Relaxed surfaces of MnCo3B2 (Fmm2)

Miller indices refer to the conventional cell with roughly a = 4.2 Å, b = 7.1 Å, c = 7.1 Å. A slab's termination, or an adsorbate's site, needn't be the most stable one. Unless it was free, the lattice is the bulk crystal's, which may come from another functional.

A (100) slab with H2O added as an adsorbate (B20Co30H2Mn10O, net moment 70.5 μB), relaxed in r2SCAN with the first 34 atoms held:
63
Lattice="7.0842 0 0 0 7.1742 0 0 0 24.7566" pbc="T T F"
B 5.256 1.868 6.226
B 5.256 5.306 6.226
Mn 5.873 0 6.839
Mn 2.353 3.587 6.763
Co 1.278 0 6.943
Co 4.823 3.587 6.937
Co 3.56 1.208 6.977
Co 7.042 2.336 6.965
Co 7.042 4.838 6.965
Co 3.56 5.966 6.977
B 1.748 1.817 7.934
B 1.748 5.358 7.934
B 5.281 1.773 8.078
B 5.281 5.401 8.078
Mn 2.398 0 9.028
Co 4.76 0 9.034
Co 0.011 1.191 9.035
Co 3.526 2.404 9.037
Co 1.23 3.587 8.983
Co 3.526 4.77 9.037
Co 0.011 5.983 9.035
Mn 5.961 3.587 9.057
B 1.74 1.8 10.068
B 5.277 1.795 10.073
B 1.74 5.374 10.068
B 5.277 5.379 10.073
Co 1.224 0 11.128
Mn 5.953 0 11.128
Co 3.543 1.192 11.128
Co 0.004 2.394 11.128
Mn 2.388 3.587 11.128
Co 4.751 3.587 11.128
Co 0.004 4.78 11.128
Co 3.543 5.982 11.128
B 1.742 1.798 12.194
B 5.274 1.792 12.183
B 1.74 5.371 12.198
B 5.275 5.379 12.187
Co 0.007 1.193 13.213
Co 3.53 2.403 13.215
Mn 5.962 3.585 13.194
Co 3.527 4.764 13.22
Co 0.019 5.99 13.228
Mn 2.397 7.167 13.228
Co 4.758 7.168 13.224
Co 1.24 3.586 13.285
B 5.273 1.764 14.171
B 5.286 5.396 14.181
B 1.754 1.831 14.281
B 1.735 5.348 14.308
Co 3.556 1.2 15.273
Co 7.034 2.32 15.277
Co 4.814 3.575 15.304
Co 7.023 4.811 15.284
Co 3.541 5.962 15.279
Co 1.324 0.112 15.354
Mn 5.877 7.155 15.425
Mn 2.301 3.59 15.558
B 5.253 1.858 16.022
B 5.242 5.288 16.026
O 2.447 3.339 17.689
H 3.388 3.12 17.785
H 1.963 2.543 17.945

A (100) slab with NH3 added as an adsorbate (B20Co30H3Mn10N, net moment 70.4 μB), relaxed in r2SCAN with the first 34 atoms held:
64
Lattice="7.0842 0 0 0 7.1742 0 0 0 24.7566" pbc="T T F"
B 5.256 1.868 6.226
B 5.256 5.306 6.226
Mn 5.873 0 6.839
Mn 2.353 3.587 6.763
Co 1.278 0 6.943
Co 4.823 3.587 6.937
Co 3.56 1.208 6.977
Co 7.042 2.336 6.965
Co 7.042 4.838 6.965
Co 3.56 5.966 6.977
B 1.748 1.817 7.934
B 1.748 5.358 7.934
B 5.281 1.773 8.078
B 5.281 5.401 8.078
Mn 2.398 0 9.028
Co 4.76 0 9.034
Co 0.011 1.191 9.035
Co 3.526 2.404 9.037
Co 1.23 3.587 8.983
Co 3.526 4.77 9.037
Co 0.011 5.983 9.035
Mn 5.961 3.587 9.057
B 1.74 1.8 10.068
B 5.277 1.795 10.073
B 1.74 5.374 10.068
B 5.277 5.379 10.073
Co 1.224 0 11.128
Mn 5.953 0 11.128
Co 3.543 1.192 11.128
Co 0.004 2.394 11.128
Mn 2.388 3.587 11.128
Co 4.751 3.587 11.128
Co 0.004 4.78 11.128
Co 3.543 5.982 11.128
B 1.741 1.803 12.191
B 5.274 1.796 12.185
B 1.741 5.371 12.192
B 5.273 5.379 12.185
Mn 2.398 0.001 13.224
Co 4.761 0.001 13.224
Co 0.012 1.191 13.219
Co 3.527 2.407 13.221
Mn 5.965 3.587 13.197
Co 3.527 4.768 13.221
Co 0.012 5.984 13.218
Co 1.247 3.587 13.294
B 5.278 1.771 14.179
B 5.277 5.405 14.178
B 1.751 1.824 14.322
B 1.751 5.352 14.319
Co 3.557 1.202 15.272
Co 7.029 2.331 15.282
Co 4.825 3.588 15.312
Co 7.03 4.846 15.282
Co 3.556 5.975 15.273
Co 1.272 7.172 15.295
Mn 5.869 0.001 15.429
Mn 2.301 3.588 15.568
B 5.249 1.866 16.03
B 5.249 5.311 16.03
N 2.319 3.58 17.704
H 2.807 2.749 18.024
H 2.844 4.386 18.03
H 1.394 3.599 18.12

A (100) slab with NH3 added as an adsorbate (B20Co30H3Mn10N, net moment 70.4 μB), relaxed in r2SCAN with the first 34 atoms held:
64
Lattice="7.0842 0 0 0 7.1742 0 0 0 24.7566" pbc="T T F"
B 5.256 1.868 6.226
B 5.256 5.306 6.226
Mn 5.873 0 6.839
Mn 2.353 3.587 6.763
Co 1.278 0 6.943
Co 4.823 3.587 6.937
Co 3.56 1.208 6.977
Co 7.042 2.336 6.965
Co 7.042 4.838 6.965
Co 3.56 5.966 6.977
B 1.748 1.817 7.934
B 1.748 5.358 7.934
B 5.281 1.773 8.078
B 5.281 5.401 8.078
Mn 2.398 0 9.028
Co 4.76 0 9.034
Co 0.011 1.191 9.035
Co 3.526 2.404 9.037
Co 1.23 3.587 8.983
Co 3.526 4.77 9.037
Co 0.011 5.983 9.035
Mn 5.961 3.587 9.057
B 1.74 1.8 10.068
B 5.277 1.795 10.073
B 1.74 5.374 10.068
B 5.277 5.379 10.073
Co 1.224 0 11.128
Mn 5.953 0 11.128
Co 3.543 1.192 11.128
Co 0.004 2.394 11.128
Mn 2.388 3.587 11.128
Co 4.751 3.587 11.128
Co 0.004 4.78 11.128
Co 3.543 5.982 11.128
B 1.743 1.794 12.188
B 5.281 1.794 12.19
B 1.743 5.38 12.188
B 5.281 5.38 12.19
Mn 2.396 0 13.234
Co 4.758 0 13.215
Co 0.023 1.18 13.217
Co 3.526 2.404 13.222
Mn 5.96 3.587 13.202
Co 3.526 4.77 13.222
Co 0.023 5.994 13.217
Co 1.226 3.587 13.252
B 5.301 1.774 14.173
B 5.301 5.4 14.173
B 1.718 1.787 14.306
B 1.718 5.387 14.306
Co 3.573 1.218 15.272
Co 7.029 2.399 15.265
Co 4.808 3.587 15.342
Co 7.029 4.775 15.265
Co 3.573 5.956 15.272
Mn 5.906 0 15.381
Mn 2.339 3.587 15.441
Co 1.391 0 15.474
B 5.281 1.861 16.021
B 5.281 5.313 16.021
N 1.221 0 17.539
H 0.72 0.824 17.854
H 0.72 6.35 17.854
H 2.147 0 17.955
